Relaxed structures from a DFT study of these cases:
- As in place of one Si atom in the top plane of the Ru/Si-terminated CsCl-type RuSi(110) surface
- As in place of one Si atom 2.1 Å below the Ru/Si-terminated CsCl-type RuSi(110) surface
- As in place of one Si atom 4.2 Å below the Ru/Si-terminated CsCl-type RuSi(110) surface

They can include metastable forms, forms that only their symmetry keeps from distorting, and reference structures, such as a clean host or a free molecule. Many lattices were held, and may come from another functional. Learned potentials proposed many of the starting structures, and made any amorphous part.

A slab (1 As, 36 Ru and 35 Si atoms), relaxed in rev-vdW-DF2 with the first 24 atoms held:
72
Lattice="8.7915 0 0 -2.9305 8.2887 0 0 0 23.9" pbc="T T F"
Ru 4.396 0 5.5
Si 1.954 0.691 5.5
Ru -0.488 1.381 5.5
Si 5.861 2.072 5.5
Ru 3.419 2.763 5.5
Si 0.977 3.454 5.5
Ru -1.465 4.144 5.5
Si 4.884 4.835 5.5
Ru 2.442 5.526 5.5
Si 0 6.216 5.5
Ru -2.442 6.907 5.5
Si 3.907 7.598 5.5
Si 0 0 7.572
Ru 6.349 0.691 7.572
Si 3.907 1.381 7.572
Ru 1.465 2.072 7.572
Si -0.977 2.763 7.572
Ru 5.373 3.454 7.572
Si 2.93 4.144 7.572
Ru 0.488 4.835 7.572
Si -1.954 5.526 7.572
Ru 4.396 6.216 7.572
Si 1.954 6.907 7.572
Ru -0.489 7.598 7.572
Ru 4.396 0 9.626
Si 1.957 0.692 9.645
Ru -0.489 1.381 9.63
Si 5.861 2.074 9.646
Ru 3.425 2.766 9.625
Si 0.976 3.456 9.645
Ru -1.465 4.144 9.63
Si 4.885 4.833 9.645
Ru 2.435 5.523 9.626
Si 0 6.215 9.646
Ru -2.442 6.907 9.63
Si 3.904 7.597 9.645
Si 0 0 11.712
Ru 6.34 0.683 11.696
Si 3.907 1.385 11.722
Ru 1.481 2.078 11.687
Si -0.971 2.751 11.734
Ru 5.38 3.455 11.702
Si 2.93 4.145 11.73
Ru 0.48 4.834 11.701
Si 6.831 5.538 11.735
Ru 4.38 6.211 11.687
Si 1.953 6.904 11.723
Ru -0.479 7.606 11.696
Ru 4.395 0.001 13.745
Ru -0.483 1.405 13.697
Ru 3.428 2.766 13.74
Ru -1.466 4.145 13.748
Ru 2.432 5.523 13.74
Ru 6.343 6.885 13.698
Si 1.931 0.686 13.819
Si 5.868 2.072 13.842
Si 0.982 3.458 13.845
Si 4.878 4.831 13.846
Si -0.008 6.217 13.842
Si 3.93 7.603 13.819
Ru 6.393 0.659 15.762
Ru 1.479 2.044 15.763
Ru 5.379 3.447 15.787
Ru 0.481 4.842 15.787
Ru 4.381 6.245 15.764
Ru -0.533 7.63 15.762
Si 3.959 1.352 15.913
Si -0.962 2.754 15.869
Si 2.93 4.143 15.931
Si 6.822 5.535 15.869
Si 1.901 6.936 15.913
As 5.86 8.288 16.543

A slab (1 As, 36 Ru and 35 Si atoms), relaxed in rev-vdW-DF2 with the first 24 atoms held:
72
Lattice="8.7915 0 0 -2.9305 8.2887 0 0 0 23.9" pbc="T T F"
Ru 4.396 0 5.5
Si 1.954 0.691 5.5
Ru -0.488 1.381 5.5
Si 5.861 2.072 5.5
Ru 3.419 2.763 5.5
Si 0.977 3.454 5.5
Ru -1.465 4.144 5.5
Si 4.884 4.835 5.5
Ru 2.442 5.526 5.5
Si 0 6.216 5.5
Ru -2.442 6.907 5.5
Si 3.907 7.598 5.5
Si 0 0 7.572
Ru 6.349 0.691 7.572
Si 3.907 1.381 7.572
Ru 1.465 2.072 7.572
Si -0.977 2.763 7.572
Ru 5.373 3.454 7.572
Si 2.93 4.144 7.572
Ru 0.488 4.835 7.572
Si -1.954 5.526 7.572
Ru 4.396 6.216 7.572
Si 1.954 6.907 7.572
Ru -0.489 7.598 7.572
Ru 4.399 0.002 9.631
Si 1.954 0.691 9.647
Ru 8.299 1.381 9.631
Ru 3.424 2.766 9.631
Ru -1.463 4.146 9.637
Ru 2.439 5.525 9.637
Ru 6.344 6.906 9.631
Si 5.863 2.074 9.65
Si 0.977 3.453 9.651
Si 4.884 4.836 9.654
Si -0.001 6.218 9.651
Si 3.905 7.597 9.65
Ru 6.349 0.691 11.703
Si 3.925 1.389 11.715
Ru 1.462 2.086 11.68
Si -0.978 2.765 11.738
Ru 5.374 3.455 11.71
Si 2.929 4.146 11.738
Ru 0.488 4.835 11.71
Si -1.952 5.524 11.739
Ru 4.394 6.217 11.71
Si 1.955 6.906 11.738
Ru -0.485 7.584 11.68
Si 5.843 8.282 11.715
Ru 8.289 1.389 13.751
Ru 3.425 2.779 13.753
Ru 7.323 4.143 13.753
Ru 2.445 5.526 13.753
Ru 6.343 6.891 13.753
Ru 1.478 8.28 13.751
As 1.953 0.691 13.885
Si 5.859 2.071 13.861
Si 0.965 3.486 13.86
Si 4.884 4.835 13.859
Si 0.011 6.184 13.861
Si 3.909 7.6 13.861
Ru 6.348 0.691 15.803
Ru 1.46 2.093 15.822
Ru 5.38 3.455 15.798
Ru 0.488 4.835 15.809
Ru 4.387 6.217 15.798
Ru -0.485 7.578 15.822
Si 3.935 1.395 16.042
Si 7.813 2.763 15.98
Si 2.932 4.144 15.979
Si 6.835 5.527 15.979
Si 1.954 6.908 15.98
Si 5.832 8.277 16.042

A slab (1 As, 36 Ru and 35 Si atoms), relaxed in rev-vdW-DF2 with the first 24 atoms held:
72
Lattice="8.7915 0 0 -2.9305 8.2887 0 0 0 23.9" pbc="T T F"
Ru 4.396 0 5.5
Si 1.954 0.691 5.5
Ru -0.488 1.381 5.5
Si 5.861 2.072 5.5
Ru 3.419 2.763 5.5
Si 0.977 3.454 5.5
Ru -1.465 4.144 5.5
Si 4.884 4.835 5.5
Ru 2.442 5.526 5.5
Si 0 6.216 5.5
Ru -2.442 6.907 5.5
Si 3.907 7.598 5.5
Si 0 0 7.572
Ru 6.349 0.691 7.572
Si 3.907 1.381 7.572
Ru 1.465 2.072 7.572
Si -0.977 2.763 7.572
Ru 5.373 3.454 7.572
Si 2.93 4.144 7.572
Ru 0.488 4.835 7.572
Si -1.954 5.526 7.572
Ru 4.396 6.216 7.572
Si 1.954 6.907 7.572
Ru -0.489 7.598 7.572
Ru 4.396 0 9.637
Si 1.953 0.688 9.65
Ru 8.302 1.381 9.637
Si 5.865 2.07 9.65
Ru 3.424 2.751 9.618
Si 0.957 3.446 9.627
Ru -1.465 4.145 9.633
Si 4.904 4.844 9.627
Ru 2.437 5.539 9.618
Si -0.005 6.219 9.65
Ru -2.442 6.909 9.637
Si 3.907 7.602 9.65
Si 0 0.001 11.743
Ru 6.354 0.693 11.709
Si 3.919 1.351 11.744
Ru 1.454 2.054 11.708
Si -0.975 2.763 11.744
Ru 5.395 3.449 11.708
As 2.931 4.145 11.749
Ru 0.466 4.842 11.708
Si 6.836 5.528 11.745
Ru 4.406 6.237 11.707
Si 1.942 6.94 11.744
Ru -0.493 7.598 11.709
Ru -0.488 1.382 13.749
Ru -2.443 6.909 13.749
Ru 4.395 0.001 13.753
Ru 3.422 2.752 13.771
Ru -1.465 4.145 13.756
Ru 2.439 5.539 13.77
Si 1.952 0.689 13.865
Si 5.865 2.072 13.864
Si 0.956 3.447 13.893
Si 4.905 4.844 13.893
Si -0.005 6.219 13.865
Si 3.909 7.602 13.865
Ru 6.349 0.693 15.795
Ru 1.463 2.068 15.805
Ru 5.373 3.45 15.805
Ru 0.487 4.842 15.806
Ru 4.397 6.224 15.805
Ru -0.49 7.599 15.796
Si -0.001 0.002 15.98
Si 3.907 1.377 15.988
Si -0.978 2.765 15.982
Si 2.93 4.146 15.979
Si -1.953 5.525 15.983
Si 1.952 6.914 15.987
